Relaxed structures from a DFT study of one Mo atom on free-standing monolayer 1H-MoSe2 with two neighbouring empty Se columns

They can include metastable forms and reference structures, such as a clean host or a free molecule. Learned potentials proposed many of the starting structures, and made any amorphous part.

A slab (Mo28Se50, net moment 2 μB), relaxed in r2SCAN+rVV10:
78
Lattice="14.8664 8.5831 0 -14.8664 8.5831 0 0 0 17" pbc="T T F"
Se 12.466 7.317 6.678
Se -10.751 7.098 6.779
Se 10.752 10.074 6.827
Se 0.723 4.097 6.927
Se -2.481 4.218 6.887
Se 4.056 4.205 6.923
Se -5.79 4.325 6.867
Se 7.423 4.311 6.9
Se -0.848 7.126 6.909
Se 2.422 7.086 6.907
Se 5.738 7.124 6.899
Se -7.432 7.188 6.871
Se -4.122 7.183 6.889
Se 9.074 7.184 6.862
Se -12.618 9.875 6.866
Se -9.161 10.036 6.895
Se 0.798 10.036 6.905
Se 4.091 9.998 6.887
Se 7.413 10.015 6.866
Se -5.77 10.076 6.903
Se -2.455 10.084 6.912
Se 2.474 12.946 6.854
Se 5.777 12.87 6.872
Se -4.038 12.985 6.925
Se -0.725 13.053 6.915
Mo 13.739 8.699 8.289
Mo 0.59 2.099 8.546
Mo -2.456 2.271 8.525
Mo -7.443 5.267 8.522
Mo -4.143 5.255 8.535
Mo 9.104 5.304 8.539
Mo -12.413 7.939 8.488
Mo -9.12 8.113 8.505
Mo -5.78 8.144 8.54
Mo 4.083 8.079 8.549
Mo 7.419 8.112 8.531
Mo 10.76 8.178 8.472
Mo -7.463 10.988 8.549
Mo 2.457 10.998 8.532
Mo 5.763 10.959 8.529
Mo 9.064 10.998 8.519
Mo 4.127 13.845 8.518
Mo -2.347 14.043 8.539
Mo 2.403 5.15 8.557
Mo -0.87 5.179 8.551
Mo 5.738 5.212 8.557
Mo -2.477 8.139 8.556
Mo 0.795 8.096 8.556
Mo -10.874 10.859 8.552
Mo -4.101 11.05 8.557
Mo -0.807 11.073 8.558
Mo 0.918 14.003 8.582
Mo 0.495 16.149 9.833
Se 0.719 4.085 10.169
Se -2.495 4.202 10.187
Se 4.053 4.201 10.196
Se -5.8 4.317 10.184
Se 7.436 4.314 10.198
Se -0.85 7.122 10.202
Se 2.429 7.091 10.204
Se 5.755 7.139 10.193
Se -10.777 7.153 10.182
Se -7.456 7.182 10.175
Se -4.136 7.171 10.198
Se 9.121 7.212 10.171
Se 12.598 7.503 10.16
Se -9.153 9.998 10.177
Se 0.814 10.045 10.193
Se 4.099 10.012 10.188
Se 7.421 10.023 10.185
Se 10.746 10.046 10.182
Se -5.777 10.065 10.195
Se -2.457 10.084 10.208
Se 2.471 12.939 10.205
Se 5.777 12.877 10.175
Se -4.04 13.016 10.174
Se -0.752 13.082 10.234
Se -12.774 9.73 10.322

A slab (Mo28Se50, net moment 2 μB), relaxed in r2SCAN+rVV10:
78
Lattice="14.8664 8.5831 0 -14.8664 8.5831 0 0 0 17" pbc="T T F"
Se 0.881 0.616 6.767
Se -2.485 4.38 6.773
Se 4.253 4.378 6.776
Se -4.117 7.224 6.838
Se 5.885 7.223 6.839
Se -10.914 7.254 6.817
Se -2.392 10.027 6.839
Se 4.16 10.026 6.838
Se -9.035 10.059 6.8
Se -5.701 10.074 6.835
Se 7.468 10.073 6.833
Se 10.803 10.058 6.798
Se -0.699 12.931 6.83
Se 2.466 12.933 6.829
Se -2.184 15.835 6.816
Se 0.884 3.894 6.901
Se -5.791 4.356 6.852
Se -0.766 7.084 6.862
Se 2.535 7.082 6.863
Se -7.481 7.231 6.871
Se 9.25 7.23 6.871
Se 0.884 9.979 6.852
Se -7.308 12.939 6.854
Se -3.987 12.932 6.854
Se 5.754 12.933 6.853
Mo -0.382 2.161 8.5
Mo 2.149 2.159 8.501
Mo -2.606 2.594 8.498
Mo 4.373 2.592 8.501
Mo -0.811 5.144 8.5
Mo 2.579 5.143 8.501
Mo -7.455 5.304 8.499
Mo -4.138 5.335 8.499
Mo 5.906 5.335 8.501
Mo -12.692 7.737 8.5
Mo -2.422 8.116 8.5
Mo 0.884 8.053 8.5
Mo 4.19 8.116 8.5
Mo -9.185 8.195 8.501
Mo -5.765 8.182 8.5
Mo 7.533 8.182 8.499
Mo 10.954 8.195 8.499
Mo -7.328 11.018 8.501
Mo -4.028 11.002 8.5
Mo -0.746 10.976 8.5
Mo 2.514 10.977 8.5
Mo 5.796 11.002 8.499
Mo 9.097 11.018 8.498
Mo -5.643 13.887 8.5
Mo -2.308 13.903 8.5
Mo 0.884 13.92 8.5
Mo 4.076 13.904 8.5
Mo -0.404 16.316 8.499
Se 0.883 3.894 10.099
Se -5.79 4.356 10.145
Se -0.767 7.083 10.138
Se 2.535 7.083 10.139
Se -7.481 7.23 10.128
Se 9.25 7.231 10.128
Se 0.884 9.98 10.148
Se -7.307 12.939 10.148
Se -3.987 12.932 10.146
Se 5.755 12.932 10.145
Se 0.881 0.616 10.233
Se -2.486 4.379 10.225
Se 4.253 4.378 10.227
Se -4.117 7.223 10.161
Se 5.886 7.224 10.161
Se -10.914 7.253 10.183
Se -2.392 10.026 10.161
Se 4.161 10.027 10.161
Se -9.035 10.058 10.202
Se -5.7 10.073 10.166
Se 7.469 10.074 10.165
Se 10.803 10.059 10.199
Se -0.699 12.932 10.17
Se 2.467 12.933 10.17
Se -2.185 15.835 10.182

A slab (Mo28Se50, net moment 2 μB), relaxed in r2SCAN+rVV10:
78
Lattice="14.8664 8.5831 0 -14.8664 8.5831 0 0 0 17" pbc="T T F"
Se -12.762 9.714 6.68
Se 0.739 4.073 6.832
Se -2.475 4.189 6.813
Se 4.072 4.187 6.805
Se -5.781 4.303 6.816
Se -10.76 7.139 6.82
Se -0.83 7.109 6.798
Se 2.449 7.078 6.797
Se 5.775 7.126 6.807
Se -7.439 7.169 6.825
Se -4.117 7.158 6.802
Se 9.141 7.199 6.83
Se 12.619 7.49 6.838
Se -9.136 9.984 6.824
Se 0.834 10.031 6.807
Se 4.119 9.998 6.813
Se 7.441 10.01 6.816
Se 10.767 10.034 6.818
Se -5.759 10.052 6.805
Se -2.438 10.07 6.792
Se -7.411 12.884 6.803
Se 2.492 12.924 6.796
Se 5.796 12.864 6.826
Se -4.02 13.003 6.825
Se -0.733 13.068 6.766
Mo 0.515 16.128 7.165
Mo 2.423 5.137 8.444
Mo -0.85 5.166 8.449
Mo 5.758 5.198 8.444
Mo -2.459 8.126 8.444
Mo 0.814 8.083 8.444
Mo -10.856 10.846 8.45
Mo -4.082 11.036 8.442
Mo -0.788 11.059 8.441
Mo 0.938 13.986 8.419
Mo 0.606 2.09 8.457
Mo -2.435 2.259 8.476
Mo -4.124 5.241 8.465
Mo -7.424 5.253 8.479
Mo 9.124 5.29 8.461
Mo -12.397 7.922 8.514
Mo -9.103 8.099 8.495
Mo -5.762 8.131 8.46
Mo 4.104 8.065 8.452
Mo 7.439 8.099 8.469
Mo 10.782 8.165 8.528
Mo 5.783 10.946 8.472
Mo -7.444 10.974 8.451
Mo 2.477 10.983 8.469
Mo 9.084 10.984 8.481
Mo 4.146 13.831 8.483
Mo -2.327 14.029 8.46
Mo 13.762 8.685 8.707
Se 0.742 4.087 10.076
Se -2.462 4.205 10.114
Se 4.076 4.192 10.079
Se -5.771 4.311 10.133
Se 7.443 4.298 10.099
Se -0.829 7.114 10.092
Se 2.441 7.074 10.094
Se 5.758 7.11 10.102
Se -7.414 7.175 10.129
Se -4.103 7.17 10.111
Se 9.095 7.171 10.138
Se -12.601 9.862 10.134
Se -9.142 10.022 10.106
Se 0.817 10.023 10.095
Se 4.111 9.984 10.114
Se 7.433 10.002 10.134
Se -5.751 10.062 10.096
Se -2.436 10.07 10.088
Se 2.495 12.931 10.148
Se 5.797 12.856 10.129
Se -4.018 12.972 10.074
Se -0.707 13.038 10.085
Se -10.734 7.084 10.222
Se 10.773 10.061 10.172
Se 12.489 7.305 10.32

A slab (Mo28Se50, net moment 2 μB), relaxed in r2SCAN+rVV10:
78
Lattice="14.8664 8.5831 0 -14.8664 8.5831 0 0 0 17" pbc="T T F"
Se 0.814 0.604 6.687
Se 4.157 4.328 6.682
Se -2.411 4.355 6.707
Se -10.874 7.221 6.716
Se 5.864 7.191 6.743
Se -9.082 10.038 6.705
Se 0.871 10.019 6.737
Se 4.18 10.02 6.733
Se 7.529 10.057 6.745
Se -0.784 12.92 6.675
Se 2.548 12.9 6.675
Se 5.81 12.919 6.744
Se 0.801 4.096 6.781
Se -5.736 4.334 6.757
Se 7.489 4.327 6.766
Se 2.51 7.115 6.758
Se -7.477 7.224 6.793
Se -4.112 7.203 6.759
Se -0.787 7.165 6.751
Se 9.237 7.217 6.775
Se -2.422 10.049 6.761
Se -5.743 10.057 6.762
Se 10.963 10.075 6.769
Se -4.036 12.932 6.768
Se -2.206 15.81 6.764
Mo 0.897 13.803 8.314
Mo 0.107 2.328 8.427
Mo 4.289 2.513 8.389
Mo -2.233 2.575 8.41
Mo 2.532 5.172 8.396
Mo -7.416 5.279 8.406
Mo -4.102 5.301 8.412
Mo -0.788 5.262 8.416
Mo 5.811 5.285 8.396
Mo -12.66 7.846 8.35
Mo -2.436 8.137 8.416
Mo 0.864 8.112 8.401
Mo 4.183 8.114 8.393
Mo -9.204 8.195 8.408
Mo -5.764 8.16 8.42
Mo 7.53 8.154 8.4
Mo 10.95 8.168 8.413
Mo -7.42 10.975 8.411
Mo -4.071 11.013 8.414
Mo -0.749 11.016 8.399
Mo 2.517 10.985 8.377
Mo 5.83 10.995 8.391
Mo 9.188 11.009 8.404
Mo -5.695 13.874 8.409
Mo -2.34 13.897 8.412
Mo 4.128 13.887 8.388
Mo -0.394 16.361 8.465
Se 0.82 4.123 10.048
Se 7.478 4.335 10.046
Se 2.518 7.116 10.034
Se -7.486 7.214 10.034
Se 5.858 7.191 10.048
Se 9.223 7.222 10.039
Se 0.883 10.022 10.043
Se 4.175 10.024 10.039
Se 10.954 10.081 10.05
Se 5.801 12.911 10.04
Se -5.743 4.329 10.059
Se 4.153 4.327 10.102
Se -2.411 4.351 10.116
Se -10.948 7.2 10.134
Se -4.108 7.2 10.075
Se -0.775 7.172 10.069
Se -9.105 10.049 10.102
Se -5.747 10.062 10.071
Se -2.408 10.059 10.061
Se 7.518 10.059 10.051
Se -4.038 12.933 10.055
Se 2.527 12.917 10.098
Se -0.705 12.983 10.094
Se -2.243 15.823 10.101
Se 0.85 0.588 10.225
Mo 1.249 15.239 10.325

A slab (Mo28Se50, net moment 2 μB), relaxed in r2SCAN+rVV10:
78
Lattice="14.8664 8.5831 0 -14.8664 8.5831 0 0 0 17" pbc="T T F"
Se -2.414 4.363 6.675
Se -4.087 7.179 6.749
Se -9.014 10.017 6.721
Se -0.804 12.876 6.728
Se 0.759 4.033 6.799
Se 4.105 4.135 6.79
Se -5.769 4.301 6.77
Se 7.496 4.34 6.785
Se 2.518 7.044 6.799
Se -0.76 7.109 6.786
Se 5.839 7.147 6.786
Se -7.389 7.178 6.756
Se 9.242 7.223 6.825
Se -10.786 7.339 6.787
Se -13.883 8.96 6.792
Se -2.422 10.009 6.759
Se 0.889 9.998 6.772
Se 4.147 10.022 6.779
Se 7.473 10.043 6.792
Se 10.83 10.029 6.778
Se -5.714 10.052 6.756
Se -4.044 12.929 6.784
Se 5.749 12.938 6.792
Se 2.44 13.01 6.786
Se -2.133 15.853 6.903
Mo -2.5 2.556 8.412
Mo 2.452 5.08 8.428
Mo -0.801 5.175 8.44
Mo 5.805 5.221 8.43
Mo -7.418 5.282 8.42
Mo -4.111 5.28 8.405
Mo -5.73 8.137 8.414
Mo -2.428 8.101 8.418
Mo 0.886 8.075 8.427
Mo 4.168 8.084 8.43
Mo 7.506 8.129 8.446
Mo -9.013 8.152 8.428
Mo -10.644 10.726 8.428
Mo -0.772 10.939 8.423
Mo -7.35 11.006 8.422
Mo -4.06 10.988 8.425
Mo 2.499 11.013 8.425
Mo 5.792 11 8.433
Mo 9.137 10.997 8.442
Mo -2.369 13.834 8.449
Mo -5.696 13.876 8.443
Mo 0.677 13.872 8.442
Mo 4.088 13.949 8.434
Mo 10.901 8.186 8.511
Mo -11.999 8.777 8.468
Mo -0.164 16.066 8.537
Mo 0.245 2.19 8.552
Mo -1.387 1.037 9.871
Se 0.806 4.07 10.112
Se 4.111 4.133 10.064
Se -5.766 4.333 10.069
Se -2.47 4.341 10.131
Se 7.485 4.324 10.078
Se 2.517 7.05 10.057
Se -0.769 7.126 10.073
Se 5.824 7.139 10.084
Se -7.376 7.18 10.081
Se -4.091 7.176 10.073
Se 9.186 7.192 10.106
Se -10.746 7.312 10.097
Se -9.005 10.016 10.129
Se -5.716 10.041 10.081
Se -2.422 10.002 10.084
Se 0.89 10.001 10.078
Se 4.141 10.024 10.078
Se 7.458 10.05 10.09
Se -0.789 12.845 10.145
Se -4.059 12.894 10.09
Se 5.758 12.942 10.063
Se 2.446 13.008 10.084
Se 10.83 10.048 10.203
Se -2.207 15.739 10.165
Se -13.772 8.932 10.325

A slab (Mo28Se50, net moment 2 μB), relaxed in r2SCAN+rVV10:
78
Lattice="14.8664 8.5831 0 -14.8664 8.5831 0 0 0 17" pbc="T T F"
Se 0.749 4.257 6.828
Se -2.477 4.372 6.828
Se -10.869 7.094 6.804
Se 5.819 7.114 6.849
Se -7.488 7.169 6.85
Se -13.211 9.52 6.753
Se 4.15 9.985 6.846
Se 7.509 9.998 6.827
Se 10.956 10.039 6.774
Se 5.793 12.845 6.834
Se 2.454 12.884 6.844
Se -2.055 15.807 6.827
Se 4.03 4.18 6.879
Se -5.76 4.307 6.854
Se 2.478 7.109 6.864
Se -4.152 7.202 6.864
Se -0.836 7.203 6.865
Se 9.258 7.186 6.853
Se -9.253 9.996 6.869
Se 0.846 10.006 6.86
Se -5.807 10.051 6.861
Se -2.46 10.064 6.861
Se -7.416 12.879 6.851
Se -4.002 12.938 6.877
Se -0.692 12.936 6.862
Mo -1.038 1.106 7.05
Mo 3.867 2.245 8.491
Mo 0.392 2.463 8.48
Mo -2.383 2.563 8.509
Mo -7.442 5.239 8.493
Mo 2.417 5.187 8.52
Mo 5.757 5.191 8.49
Mo -4.135 5.291 8.526
Mo -0.851 5.289 8.518
Mo -12.621 7.67 8.489
Mo -9.2 8.079 8.487
Mo -5.824 8.136 8.507
Mo 0.839 8.109 8.519
Mo 4.157 8.074 8.499
Mo 7.526 8.095 8.479
Mo -2.49 8.16 8.521
Mo 11.01 8.177 8.459
Mo 2.498 10.95 8.512
Mo 5.828 10.935 8.486
Mo -7.505 10.966 8.492
Mo -4.111 11.014 8.513
Mo -0.782 10.993 8.521
Mo 9.177 10.961 8.48
Mo 4.117 13.784 8.492
Mo -5.7 13.855 8.493
Mo -2.286 13.909 8.535
Mo 0.934 13.943 8.527
Mo -0.34 16.467 8.587
Se -12.919 9.681 10.03
Se 4.044 4.155 10.124
Se -5.776 4.281 10.146
Se 5.836 7.115 10.131
Se -7.504 7.163 10.142
Se 9.267 7.21 10.097
Se -9.26 9.992 10.111
Se 7.515 9.994 10.132
Se -5.826 10.054 10.15
Se 10.912 10.053 10.145
Se 5.796 12.839 10.145
Se -7.42 12.879 10.133
Se -4.031 12.945 10.15
Se 0.711 4.265 10.222
Se -2.453 4.388 10.247
Se -10.87 7.088 10.178
Se 2.493 7.113 10.16
Se -4.165 7.206 10.172
Se -0.832 7.2 10.173
Se 0.854 10.009 10.177
Se 4.171 9.985 10.153
Se -2.469 10.067 10.18
Se -0.682 12.948 10.19
Se 2.486 12.891 10.186
Se -2.12 15.873 10.204

A slab (Mo28Se50, net moment 2 μB), relaxed in r2SCAN+rVV10:
78
Lattice="14.8664 8.5831 0 -14.8664 8.5831 0 0 0 17" pbc="T T F"
Se -2.464 4.394 6.749
Se 0.7 4.266 6.778
Se -10.882 7.091 6.822
Se 2.482 7.115 6.841
Se -4.176 7.211 6.827
Se -0.842 7.204 6.826
Se 0.843 10.013 6.824
Se 4.16 9.988 6.848
Se -2.479 10.071 6.82
Se 2.475 12.894 6.815
Se -0.693 12.953 6.811
Se -2.132 15.878 6.801
Se 4.034 4.159 6.876
Se -5.788 4.285 6.853
Se 7.435 4.3 6.868
Se 5.825 7.118 6.871
Se -7.516 7.166 6.857
Se 9.255 7.212 6.904
Se -9.269 9.996 6.888
Se 7.503 9.997 6.869
Se -5.837 10.058 6.851
Se 10.898 10.055 6.853
Se 5.785 12.843 6.856
Se -4.042 12.948 6.851
Se -12.929 9.684 6.973
Mo -0.353 16.475 8.418
Mo 3.858 2.25 8.508
Mo 0.377 2.464 8.519
Mo -2.396 2.567 8.485
Mo -7.453 5.243 8.507
Mo 2.406 5.189 8.481
Mo 5.746 5.195 8.511
Mo -4.147 5.295 8.472
Mo -0.863 5.293 8.48
Mo -12.636 7.672 8.512
Mo -9.212 8.083 8.512
Mo -5.836 8.14 8.493
Mo 0.827 8.112 8.481
Mo 4.146 8.077 8.502
Mo 7.515 8.098 8.522
Mo -2.501 8.164 8.478
Mo 10.997 8.18 8.542
Mo 5.817 10.938 8.515
Mo -7.515 10.97 8.509
Mo -4.122 11.017 8.487
Mo -0.792 10.997 8.479
Mo 2.487 10.952 8.489
Mo 9.166 10.965 8.519
Mo 4.107 13.787 8.508
Mo -5.711 13.859 8.508
Mo -2.296 13.912 8.466
Mo 0.924 13.947 8.474
Mo -1.06 1.11 9.95
Se 4.019 4.183 10.121
Se -5.77 4.311 10.146
Se 2.466 7.112 10.136
Se -7.499 7.173 10.149
Se -4.163 7.205 10.135
Se -0.848 7.205 10.135
Se 9.246 7.189 10.149
Se -9.264 10 10.131
Se 0.834 10.009 10.141
Se -5.818 10.054 10.139
Se -2.471 10.067 10.138
Se -4.013 12.941 10.124
Se -0.703 12.94 10.139
Se 0.735 4.257 10.171
Se 7.439 4.299 10.15
Se -2.489 4.374 10.168
Se -10.881 7.098 10.195
Se 5.808 7.117 10.153
Se 4.139 9.988 10.156
Se 7.498 10.002 10.174
Se 10.946 10.043 10.226
Se 5.783 12.849 10.167
Se 2.444 12.887 10.157
Se -2.07 15.809 10.176
Se -13.239 9.512 10.251
